Relaxed surfaces of CsHf6Te2Se2 (P4mm)

Miller indices refer to the conventional cell with roughly a = 5.1 Å, c = 11.3 Å. A slab's termination, or an adsorbate's site, needn't be the most stable one. Unless it was free, the lattice is the bulk crystal's, which may come from another functional.

A (001) slab (2 Cs, 12 Hf, 4 Se and 4 Te atoms), relaxed in r2SCAN+rVV10 with the first 12 atoms held:
22
Lattice="7.24 0 0 0 7.24 0 0 0 27.8722" pbc="T T F"
Hf 3.62 0 12.006
Hf 0 3.62 12.006
Hf 0 0 12.058
Hf 3.62 3.62 12.058
Hf 1.81 1.81 13.766
Hf 5.43 1.81 13.766
Hf 1.81 5.43 13.766
Hf 5.43 5.43 13.766
Hf 0 0 15.406
Hf 3.62 0 15.436
Hf 0 3.62 15.436
Hf 3.62 3.62 15.406
Cs 0 0 8.368
Se 1.809 1.809 10.931
Se 5.431 1.809 10.931
Se 1.809 5.431 10.931
Se 5.431 5.431 10.931
Te 1.804 1.804 16.82
Te 5.436 1.804 16.82
Te 1.804 5.436 16.82
Te 5.436 5.436 16.82
Cs 3.62 3.62 19.507

A (100) slab (3 Cs, 18 Hf, 6 Se and 6 Te atoms), relaxed in r2SCAN+rVV10 with the first 11 atoms held:
33
Lattice="5.1194 0 0 0 11.4922 0 0 0 29.1786" pbc="T T F"
Hf 2.56 0.052 13.309
Hf 0 1.692 13.309
Te 2.56 3.109 13.309
Cs 0 5.968 13.309
Se 2.56 8.703 13.309
Hf 0 9.836 13.309
Hf 0 0.052 15.869
Hf 2.56 1.722 15.869
Te 0 3.109 15.869
Se 0 8.703 15.869
Hf 2.56 9.784 15.869
Te 2.56 2.729 7.595
Cs 0 5.84 8.075
Se 2.56 8.743 8.069
Hf 0 1.394 8.192
Hf 0 9.873 8.347
Hf 2.56 11.432 8.451
Te 0 3.12 10.633
Hf 2.56 1.801 10.697
Hf 0 0.025 10.783
Se 0 8.636 10.807
Hf 2.56 9.663 10.791
Hf 2.56 0.01 18.39
Se 2.56 8.623 18.367
Hf 0 9.705 18.37
Hf 0 1.743 18.469
Te 2.56 3.08 18.562
Cs 0 5.846 18.973
Hf 0 11.415 20.722
Hf 2.56 9.816 20.83
Hf 2.56 1.392 20.992
Se 0 8.765 21.089
Te 0 2.687 21.554

A (111) slab (4 Cs, 24 Hf, 8 Se and 8 Te atoms), relaxed in r2SCAN+rVV10 with the first 18 atoms held:
44
Lattice="7.24 0 0 3.62 12.0489 0 0 0 29.912" pbc="T T F"
Hf 3.62 10.429 12.673
Hf 7.24 10.4 12.664
Se 1.81 5.582 13.044
Se 5.43 5.582 13.044
Cs 3.62 2.43 13.949
Hf 5.43 8.292 13.898
Hf 9.05 8.292 13.898
Te 5.43 11.208 14.816
Te 9.05 11.208 14.816
Hf 3.62 6.119 15.111
Hf 7.24 6.07 15.096
Hf 3.62 9.313 16.117
Hf 7.24 9.341 16.126
Se 1.81 4.494 16.497
Se 5.43 4.494 16.497
Cs 7.24 1.342 17.402
Hf 5.43 7.205 17.351
Hf 9.05 7.205 17.351
Hf 7.24 8.213 8.518
Hf 3.62 8.255 8.504
Hf 3.62 11.158 9.124
Hf 7.24 11.152 9.123
Se 5.42 6.527 9.654
Se 9.06 6.527 9.654
Cs 7.24 3.401 10.142
Hf 5.427 9.283 10.545
Hf 9.053 9.283 10.545
Te 1.818 0.206 11.169
Te 5.422 0.206 11.169
Hf 3.62 7.073 11.67
Hf 7.24 7.116 11.688
Te 5.46 10.115 18.304
Te 9.02 10.115 18.304
Hf 3.62 4.811 18.446
Hf 7.24 4.978 18.535
Hf 7.24 8.18 19.661
Hf 3.62 8.392 19.675
Se 1.783 3.493 19.957
Se 5.457 3.493 19.957
Hf 2.037 6.107 20.486
Hf 5.203 6.107 20.486
Cs 3.62 0.301 21.093
Te 5.445 8.545 21.923
Te 9.035 8.545 21.923

A (101) slab (3 Cs, 18 Hf, 6 Se and 6 Te atoms), relaxed in r2SCAN+rVV10 with the first 13 atoms held:
33
Lattice="5.1194 0 0 0 12.5809 0 0 0 30.4714" pbc="T T F"
Se 0 4.825 12.866
Te 2.56 11.255 12.929
Hf 2.56 5.813 13.307
Hf 0 7.421 14.023
Cs 0 1.285 14.092
Hf 2.56 8.946 14.702
Se 2.56 3.783 15.205
Te 0 10.213 15.267
Hf 0 4.819 15.666
Hf 2.56 6.379 16.361
Hf 0 7.877 17.028
Se 0 2.742 17.543
Te 2.56 9.172 17.605
Se 0 7.003 8.162
Hf 2.56 7.904 8.821
Cs 0 3.362 9.324
Hf 0 9.335 9.539
Hf 2.56 10.749 9.961
Te 0 12.216 9.968
Se 2.56 5.776 10.556
Hf 0 6.797 11.004
Hf 2.56 8.414 11.727
Hf 0 10.032 12.35
Hf 2.56 3.654 17.91
Hf 0 5.349 18.68
Cs 0 11.753 18.868
Hf 2.56 6.935 19.466
Se 2.56 1.723 20.045
Te 0 8.087 20.077
Hf 0 2.861 20.274
Hf 2.56 4.328 20.748
Hf 0 5.574 21.627
Te 2.56 6.473 22.659

A (201) slab (10 Cs, 60 Hf, 20 Se and 20 Te atoms), relaxed in r2SCAN+rVV10 with the first 40 atoms held:
110
Lattice="10.2389 0 0 0 23.5476 0 0 0 28.8725" pbc="T T F"
Hf 0 0.539 12.257
Hf 5.119 0.539 12.257
Hf 2.56 12.342 12.264
Hf 7.679 12.342 12.264
Te 2.56 1.922 12.565
Te 7.679 1.922 12.565
Te 0 13.696 12.565
Te 5.119 13.696 12.565
Cs 0 4.713 13.187
Cs 5.119 4.713 13.187
Se 2.56 7.382 13.781
Se 7.679 7.382 13.781
Se 0 19.155 13.781
Se 5.119 19.155 13.781
Hf 0 8.488 14.028
Hf 5.119 8.488 14.028
Hf 2.56 20.211 14.017
Hf 7.679 20.211 14.017
Hf 2.56 10.155 14.399
Hf 7.679 10.155 14.399
Hf 0 21.929 14.399
Hf 5.119 21.929 14.399
Hf 2.56 0.011 14.762
Hf 7.679 0.011 14.762
Hf 0 11.756 14.756
Hf 5.119 11.756 14.756
Te 0 1.366 15.064
Te 5.119 1.366 15.064
Te 2.56 13.139 15.064
Te 7.679 13.139 15.064
Cs 0 15.93 15.685
Cs 5.119 15.93 15.685
Se 0 6.825 16.28
Se 5.119 6.825 16.28
Se 2.56 18.599 16.28
Se 7.679 18.599 16.28
Hf 2.56 7.881 16.515
Hf 7.679 7.881 16.515
Hf 0 19.705 16.526
Hf 5.119 19.705 16.526
Cs 0 5.772 8.265
Se 2.539 8.576 8.694
Se 7.7 8.576 8.694
Se 0 20.338 8.729
Se 5.119 20.335 8.729
Hf 0 9.626 9.191
Hf 5.119 9.559 9.183
Hf 2.56 21.342 9.187
Hf 7.679 21.342 9.187
Te 0 2.234 9.521
Te 5.119 2.227 9.519
Te 2.563 14.004 9.476
Te 7.676 14.004 9.476
Hf 2.564 11.096 9.64
Hf 7.675 11.096 9.64
Hf 0 22.874 9.634
Hf 5.119 22.871 9.637
Hf 0 12.585 9.74
Hf 5.119 12.558 9.728
Hf 2.568 0.818 9.752
Hf 7.671 0.818 9.752
Cs 0 16.902 10.374
Cs 5.119 16.897 10.373
Se 0 7.867 11.325
Se 5.119 7.871 11.333
Se 2.559 19.625 11.323
Se 7.68 19.625 11.323
Hf 2.562 8.87 11.539
Hf 7.677 8.87 11.539
Hf 0 20.686 11.559
Hf 5.119 20.683 11.561
Hf 0 10.662 11.94
Hf 5.119 10.662 11.935
Hf 2.561 22.428 11.952
Hf 7.678 22.428 11.952
Hf 0 9.633 16.893
Hf 5.119 9.633 16.887
Hf 2.559 21.399 16.882
Hf 7.68 21.399 16.882
Hf 2.556 11.333 17.338
Hf 7.683 11.333 17.338
Hf 0 23.045 17.319
Hf 5.119 23.037 17.322
Te 2.561 0.811 17.686
Te 7.678 0.811 17.686
Te 0 12.61 17.693
Te 5.119 12.608 17.671
Cs 5.119 3.568 18.449
Cs 0 3.571 18.451
Hf 5.119 7.529 18.946
Se 0 18.143 18.925
Se 5.119 18.108 18.94
Hf 2.553 19.248 18.931
Hf 7.686 19.248 18.931
Se 2.559 6.376 18.969
Se 7.68 6.376 18.969
Hf 0 7.544 18.952
Hf 2.558 9.07 19.171
Hf 7.681 9.07 19.171
Hf 0 20.822 19.188
Hf 5.119 20.806 19.191
Hf 5.119 10.436 19.726
Hf 0 10.463 19.734
Hf 2.56 22.208 19.733
Hf 7.679 22.208 19.733
Te 2.577 11.625 20.545
Te 7.662 11.625 20.545
Te 0 23.396 20.515
Te 5.119 23.384 20.512
Cs 5.119 14.752 20.729

A (201) slab (5 Cs, 30 Hf, 10 Se and 10 Te atoms), relaxed in r2SCAN+rVV10 with the first 20 atoms held:
55
Lattice="5.1194 0 0 0 23.5476 0 0 0 28.278" pbc="T T F"
Te 0 1.366 11.971
Te 2.56 13.139 11.971
Cs 0 15.93 12.593
Se 0 6.825 13.187
Se 2.56 18.599 13.187
Hf 2.56 7.881 13.422
Hf 0 19.705 13.433
Hf 0 9.599 13.805
Hf 2.56 21.373 13.805
Hf 2.56 11.229 14.168
Hf 0 22.974 14.161
Te 2.56 0.809 14.469
Te 0 12.583 14.469
Cs 0 3.6 15.091
Se 2.56 6.269 15.685
Se 0 18.042 15.685
Hf 0 7.375 15.932
Hf 2.56 19.098 15.921
Hf 2.56 9.042 16.303
Hf 0 20.816 16.303
Se 0 8.025 8.139
Se 2.56 19.852 8.115
Hf 2.56 9.037 8.592
Hf 0 20.8 8.585
Te 2.56 1.699 8.879
Te 0 13.456 8.943
Hf 0 0.258 9.126
Hf 0 10.553 9.066
Hf 2.56 12.064 9.149
Hf 2.56 22.335 9.073
Cs 0 4.583 9.771
Se 2.56 7.31 10.724
Se 0 19.116 10.737
Hf 2.56 20.096 10.949
Hf 0 8.358 10.968
Hf 0 21.903 11.343
Hf 2.56 10.116 11.359
Hf 2.56 0.102 11.653
Hf 0 11.829 11.657
Hf 0 10.683 16.729
Hf 2.56 22.532 16.738
Te 0 0.262 17.065
Te 2.56 12.003 17.096
Cs 0 14.778 17.84
Se 0 5.749 18.341
Hf 2.56 6.888 18.338
Se 2.56 17.595 18.379
Hf 0 18.748 18.36
Hf 0 8.447 18.613
Hf 2.56 20.292 18.597
Hf 2.56 9.847 19.145
Hf 0 21.65 19.132
Te 0 11.027 19.929
Te 2.56 22.899 19.948
Cs 0 2.432 20.013

A (112) slab (4 Cs, 24 Hf, 8 Se and 8 Te atoms), relaxed in r2SCAN+rVV10 with the first 18 atoms held:
44
Lattice="7.24 0 0 0 13.5826 0 0 0 27.99" pbc="T T F"
Hf 3.62 8.279 11.846
Hf 0 8.322 11.874
Se 1.81 6.399 12.801
Se 5.43 6.399 12.801
Cs 3.62 3.12 12.875
Te 1.81 13.319 12.882
Te 5.43 13.319 12.882
Hf 0 11.155 13.659
Hf 3.62 11.181 13.674
Hf 1.81 8.803 14.316
Hf 5.43 8.803 14.316
Hf 0 6.349 14.909
Hf 3.62 6.393 14.937
Cs 0 1.191 15.938
Se 1.81 4.469 15.864
Se 5.43 4.469 15.864
Te 1.81 11.39 15.945
Te 5.43 11.39 15.945
Hf 1.645 12.384 8.389
Hf 5.595 12.384 8.389
Hf 0 10.037 8.877
Hf 3.62 10.219 8.937
Te 1.834 1.531 9.325
Te 5.406 1.531 9.325
Cs 0 4.89 9.623
Se 1.831 8.255 9.787
Se 5.409 8.255 9.787
Hf 3.62 13.154 10.525
Hf 0 13.279 10.623
Hf 1.806 10.775 11.211
Hf 5.434 10.775 11.211
Hf 0 9.292 16.819
Hf 3.62 9.266 16.81
Hf 1.791 6.93 17.224
Hf 5.449 6.93 17.224
Hf 3.62 4.263 17.952
Hf 0 4.36 18.066
Se 1.799 2.711 18.962
Se 5.441 2.711 18.962
Cs 3.62 13.204 19.113
Te 1.826 9.22 19.175
Te 5.414 9.22 19.175
Hf 0 6.949 19.527
Hf 3.62 6.871 19.468

A (211) slab (5 Cs, 30 Hf, 10 Se and 10 Te atoms), relaxed in r2SCAN+rVV10 with the first 20 atoms held:
55
Lattice="11.4474 0 0 -4.579 11.718 0 0 0 27.6367" pbc="T T F"
Hf 9.158 2.966 11.78
Hf 3.434 1.291 12.113
Hf 4.579 11.4 12.434
Se 6.868 4.301 12.681
Te -1.145 10.01 12.711
Hf 1.145 3.241 12.892
Hf 6.868 1.514 13.236
Cs 4.579 7.207 13.269
Hf -3.434 11.595 13.562
Se -1.145 4.525 13.803
Te 2.289 10.234 13.833
Hf 4.579 3.413 14.025
Hf 10.303 1.738 14.359
Hf 4.579 0.129 14.679
Se 2.289 4.749 14.926
Te 5.724 10.458 14.956
Hf 8.013 3.688 15.137
Hf 2.289 1.962 15.481
Cs 0 7.654 15.515
Hf 8.013 0.324 15.808
Se 4.315 3.206 8.156
Cs 2.412 6.446 8.631
Hf 10.248 2.48 8.731
Te -0.198 9.626 8.808
Hf 4.641 0.751 8.991
Hf 6.039 11.337 9.045
Se 7.924 3.614 9.297
Hf 2.187 2.411 9.575
Hf 7.91 0.954 10.045
Te 3.55 9.764 10.114
Hf -2.3 11.06 10.179
Se 0.078 3.944 10.5
Hf 5.684 2.909 10.672
Cs -2.277 6.809 10.769
Hf 0.012 1.153 11.173
Hf 1.165 11.024 11.271
Te 6.864 9.843 11.427
Se 3.401 4.087 11.57
Se 5.705 5.001 15.942
Hf -0.013 3.914 16.232
Te -2.307 10.717 16.167
Hf 5.762 2.179 16.468
Hf -0.02 0.593 16.992
Se 9.139 5.167 17.221
Hf 3.539 4.105 17.275
Te 1.147 10.935 17.267
Hf 9.085 2.442 17.547
Hf 3.536 0.899 18.039
Cs 6.826 8.257 18.121
Hf 6.749 4.169 18.283
Se 1.365 5.281 18.376
Hf 1.197 2.722 18.62
Te 4.571 11.443 18.588
Hf 6.677 1.312 19.005
Te 1.403 0.225 19.847

A (311) slab (7 Cs, 42 Hf, 14 Se and 14 Te atoms), relaxed in r2SCAN+rVV10 with the first 29 atoms held:
77
Lattice="12.5809 0 0 6.2497 14.9342 0 0 0 27.472" pbc="T T F"
Hf 3.629 7.256 11.87
Hf 6.781 14.712 11.875
Se 11.075 6.773 12.047
Se 14.199 14.24 12.047
Hf 13.67 5.686 12.443
Hf 16.795 13.154 12.443
Cs 7.535 5.621 12.467
Te 3.882 4.518 12.87
Te 7.007 11.985 12.87
Hf 11.068 4.143 13.007
Hf 14.146 11.63 12.999
Hf 1.546 2.863 13.474
Hf 4.698 10.319 13.478
Se 8.991 2.38 13.65
Se 12.116 9.847 13.65
Hf 11.587 1.293 14.046
Hf 14.712 8.76 14.046
Cs 5.452 1.228 14.07
Te 1.799 0.125 14.473
Te 4.924 7.592 14.473
Hf 12.062 7.237 14.602
Hf 15.235 14.684 14.61
Hf 2.615 5.926 15.081
Hf 5.712 13.404 15.077
Se 10.033 5.454 15.253
Se 13.158 12.921 15.253
Hf 12.629 4.367 15.649
Hf 15.754 11.834 15.649
Cs 9.618 11.769 15.673
Hf 13.486 3.106 8.26
Hf 16.64 10.517 8.292
Hf 10.824 2.569 8.436
Hf 13.952 10.044 8.439
Se 9.063 0.451 8.74
Se 12.173 7.952 8.768
Cs 11.635 14.591 9.122
Te 4.588 5.903 9.186
Te 7.753 13.358 9.168
Hf 14.732 7.303 9.384
Hf 17.87 14.773 9.386
Hf 15.285 12.763 9.744
Hf 12.132 5.311 9.759
Hf 2.43 4.329 10.265
Hf 5.549 11.813 10.279
Cs 9.42 10.005 10.451
Se 9.927 3.772 10.554
Se 13.018 11.255 10.553
Te 5.733 9.022 10.811
Te 2.655 1.558 10.912
Hf 12.47 2.529 10.935
Hf 15.579 10.027 10.965
Hf 9.863 1.107 11.417
Hf 13.018 8.558 11.433
Hf 9.864 2.924 16.148
Te 2.861 3.233 16.14
Te 5.964 10.698 16.139
Hf 13.046 10.36 16.151
Hf 0.658 1.532 16.747
Hf 16.315 9.011 16.732
Se 7.967 1.047 16.873
Se 11.119 8.505 16.903
Hf 10.61 0.186 17.085
Hf 13.724 7.597 17.07
Hf 11.183 5.898 17.684
Hf 14.276 13.385 17.667
Cs 7.463 7.558 17.805
Te 3.706 6.377 17.938
Te 6.83 13.848 17.911
Hf 13.95 4.715 18.235
Hf 17.096 12.194 18.228
Hf 11.515 3.039 18.514
Hf 14.644 10.517 18.532
Se 12.343 11.756 18.55
Se 9.182 4.302 18.582
Cs 5.497 2.926 18.97
Te 1.377 2.295 19.743
Te 4.498 9.746 19.715

A (313) slab (7 Cs, 42 Hf, 14 Se and 14 Te atoms), relaxed in r2SCAN+rVV10 with the first 31 atoms held:
77
Lattice="12.5809 0 0 -2.0832 16.0545 0 0 0 26.8185" pbc="T T F"
Hf 7.896 9.187 11.233
Cs 3.369 11.865 11.239
Hf 8.985 1.166 11.253
Se 6.908 6.61 11.557
Se 5.867 14.637 11.557
Te 0.757 4.179 12.362
Te -0.284 12.207 12.362
Hf 12.044 1.563 12.556
Hf 11.029 9.594 12.568
Hf 7.896 4.29 12.724
Hf 9.504 6.947 12.664
Cs 3.369 6.967 12.73
Hf 6.902 12.323 12.744
Hf 8.462 14.974 12.664
Se 6.908 1.713 13.049
Se 5.867 9.74 13.049
Te -0.284 7.309 13.854
Te -1.326 15.337 13.854
Hf 9.96 12.72 14.048
Hf 11.029 4.696 14.059
Hf 9.504 2.049 14.155
Cs 3.369 2.07 14.221
Hf 6.902 7.426 14.235
Hf 8.462 10.077 14.155
Hf 5.813 15.447 14.215
Se 5.867 4.842 14.54
Se 4.825 12.87 14.54
Te -0.284 2.412 15.345
Te -1.326 10.439 15.345
Hf 9.96 7.822 15.539
Hf 8.946 15.853 15.55
Cs 5.105 6.191 8.402
Se 8.164 8.301 8.494
Hf 9.051 11.056 8.467
Hf 10.322 13.685 8.458
Se 9.063 0.296 8.577
Te 1.317 5.715 8.577
Hf 9.985 2.79 8.677
Te 0.656 13.806 8.749
Cs 5.427 0.488 9.523
Hf -0.71 11.441 9.546
Hf 0.286 3.408 9.646
Hf 11.548 0.434 9.792
Hf 10.42 8.794 9.839
Hf 7.8 14.001 9.777
Hf 9.061 6.05 9.855
Se 7.854 3.571 10.099
Se 6.889 11.467 10.089
Te 0.677 9.036 10.449
Te 1.763 1.095 10.542
Hf -0.563 6.374 10.858
Hf -1.376 14.504 11.075
Hf 9.493 11.86 11.236
Hf 10.478 3.8 11.31
Hf 7.446 13.251 15.515
Hf 8.476 5.16 15.591
Hf 6.827 2.5 15.679
Hf 5.809 10.601 15.816
Cs 1.243 13.255 15.8
Se 4.886 7.962 16.146
Se 3.802 15.971 16.103
Hf 8.486 0.316 16.909
Te 10.153 13.551 16.931
Hf 10.012 2.959 17.022
Te 11.194 5.579 16.984
Hf 7.463 8.247 16.956
Hf 8.759 11.013 16.992
Hf 4.864 13.627 17.048
Hf 5.95 5.6 17.096
Cs 1.423 8.567 17.444
Se 4.956 3.226 17.725
Se 3.935 11.324 17.675
Hf 7.626 13.997 18.23
Hf 7.487 3.324 18.358
Hf 8.673 5.97 18.396
Te 10.734 0.677 18.658
Te 9.671 8.804 18.675

A (221) slab (6 Cs, 36 Hf, 12 Se and 12 Te atoms), relaxed in r2SCAN+rVV10 with the first 25 atoms held:
66
Lattice="7.24 0 0 3.62 23.2677 0 0 0 26.6823" pbc="T T F"
Cs 3.62 16.685 11.34
Se 1.81 7.752 11.766
Se 5.43 7.752 11.766
Hf 3.62 20.506 11.942
Hf 7.24 20.454 11.934
Hf 1.81 10.559 12.208
Hf 5.43 10.559 12.208
Hf 7.24 0.545 12.463
Hf 3.62 0.575 12.468
Te 5.43 13.579 12.684
Te 9.05 13.579 12.684
Cs 7.24 4.769 13.128
Se 5.43 19.104 13.554
Se 9.05 19.104 13.554
Hf 3.62 8.539 13.722
Hf 7.24 8.59 13.73
Hf 5.43 21.911 13.996
Hf 9.05 21.911 13.996
Hf 3.62 11.927 14.256
Hf 7.24 11.898 14.251
Te 1.81 1.664 14.472
Te 5.43 1.664 14.472
Cs 7.24 16.122 14.916
Se 1.81 7.189 15.342
Se 5.43 7.189 15.342
Se 1.837 8.462 8.229
Se 5.403 8.462 8.229
Hf 3.62 21.147 8.633
Te 5.411 13.823 8.743
Te 9.069 13.823 8.743
Hf 7.24 21.111 8.663
Cs 3.62 5.312 8.848
Hf 3.62 0.849 8.867
Hf 7.24 0.881 8.858
Hf 5.617 10.997 8.936
Hf 8.863 10.997 8.936
Se 5.418 19.615 10.029
Se 9.062 19.615 10.029
Hf 7.24 8.925 10.17
Hf 3.62 9.074 10.175
Hf 5.432 22.462 10.501
Hf 9.048 22.462 10.501
Hf 3.62 12.502 10.613
Te 1.812 2.224 10.727
Te 5.428 2.224 10.727
Hf 7.24 12.664 10.663
Hf 3.62 19.719 15.432
Hf 7.24 19.887 15.485
Hf 1.808 10.026 15.723
Hf 5.432 10.026 15.723
Hf 7.24 0.168 16.112
Hf 7.24 23.237 16.118
Te 5.433 12.995 16.404
Te 9.047 12.995 16.404
Hf 3.62 8.216 17.121
Hf 7.24 8.173 17.114
Se 5.468 18.645 17.122
Se 9.012 18.645 17.122
Cs 3.62 3.993 17.233
Hf 5.215 21.306 17.243
Hf 9.265 21.306 17.243
Hf 3.62 11.149 17.764
Hf 7.24 11.145 17.77
Te 1.823 0.655 18.311
Te 5.417 0.655 18.311
Cs 3.62 15.873 18.321

A (223) slab (7 Cs, 42 Hf, 14 Se and 14 Te atoms), relaxed in r2SCAN+rVV10 with the first 33 atoms held:
77
Lattice="7.24 0 0 3.62 25.4209 0 0 0 29.7629" pbc="T T F"
Hf 1.81 8.118 12.677
Hf 5.43 8.118 12.677
Se 5.43 17.486 13.1
Se 9.05 17.486 13.1
Hf 3.62 22.338 13.39
Hf 7.24 22.312 13.378
Hf 3.62 5.754 13.562
Hf 7.24 5.801 13.584
Cs 3.62 14.241 13.568
Te 1.81 10.882 13.983
Te 5.43 10.882 13.983
Hf 5.43 20.056 14.314
Hf 9.05 20.056 14.314
Se 1.81 4.002 14.736
Se 5.43 4.002 14.736
Hf 7.24 8.828 15.014
Hf 3.62 8.855 15.027
Cs 3.62 0.757 15.204
Hf 3.62 17.738 15.22
Hf 7.24 17.691 15.198
Te 5.43 22.82 15.62
Te 9.05 22.82 15.62
Hf 1.81 6.572 15.95
Hf 5.43 6.572 15.95
Se 5.43 15.94 16.373
Se 9.05 15.94 16.373
Hf 3.62 20.765 16.651
Hf 7.24 20.792 16.663
Hf 7.24 4.207 16.835
Cs 7.24 12.694 16.841
Hf 3.62 4.254 16.857
Te 1.81 9.336 17.256
Te 5.43 9.336 17.256
Cs 3.62 4.174 8.24
Se 1.829 7.157 8.312
Se 5.411 7.157 8.312
Hf 1.563 9.418 9.671
Hf 5.677 9.418 9.671
Cs 7.24 15.717 9.905
Se 5.453 19.115 9.89
Se 9.027 19.115 9.89
Hf 7.24 7.056 10.316
Te 1.829 12.228 10.257
Te 5.411 12.228 10.257
Hf 3.62 7.285 10.351
Hf 5.294 21.351 11.268
Hf 9.186 21.351 11.268
Se 1.841 5.456 11.526
Se 5.399 5.456 11.526
Hf 3.62 10.408 11.662
Hf 7.24 10.585 11.79
Hf 3.62 19.049 11.895
Hf 7.24 19.173 11.93
Te 5.448 24.122 11.945
Te 9.032 24.122 11.945
Cs 7.24 2.004 12.219
Hf 5.43 18.549 17.521
Hf 9.05 18.549 17.521
Se 1.78 2.416 17.93
Se 5.46 2.416 17.93
Hf 3.62 7.347 18.37
Hf 7.24 7.348 18.381
Hf 3.62 16.375 18.354
Hf 7.24 16.432 18.385
Cs 3.62 24.6 18.658
Te 5.426 21.195 19.011
Te 9.054 21.195 19.011
Hf 1.811 5.053 19.133
Hf 5.429 5.053 19.133
Hf 3.62 19.029 19.792
Hf 7.24 19.061 19.794
Hf 3.62 2.839 19.881
Hf 7.24 2.937 19.995
Te 1.827 7.665 20.695
Te 5.413 7.665 20.695
Hf 3.62 5.449 21.409
Hf 7.24 5.527 21.428
